Relaxed crystal structures

CaCO3 (P-1), relaxed in r2SCAN:
{"group": "P-1", "cell": {"a": 3.837, "b": 5.014, "c": 6.528, "alpha": 95.53, "beta": 106.45, "gamma": 90.4}, "sites": [["Ca", "2i", 0.1018, 0.3151, 0.2567], ["C", "2i", 0.4939, 0.1977, 0.7489], ["O", "2i", 0.2027, 0.7332, 0.1098], ["O", "2i", 0.3169, 0.3823, 0.6412], ["O", "2i", 0.3815, 0.9529, 0.7102]]}

Ca2P2S6 (C2/m), relaxed in r2SCAN:
{"group": "C2/m", "cell": {"a": 6.553, "b": 11.352, "c": 7.137, "beta": 106.97}, "sites": [["Ca", "4g", 0, 0.3331, 0], ["P", "4i", 0.0515, 0, 0.1624], ["S", "4i", 0.7798, 0, 0.2447], ["S", "8j", 0.2268, 0.1488, 0.2463]]}
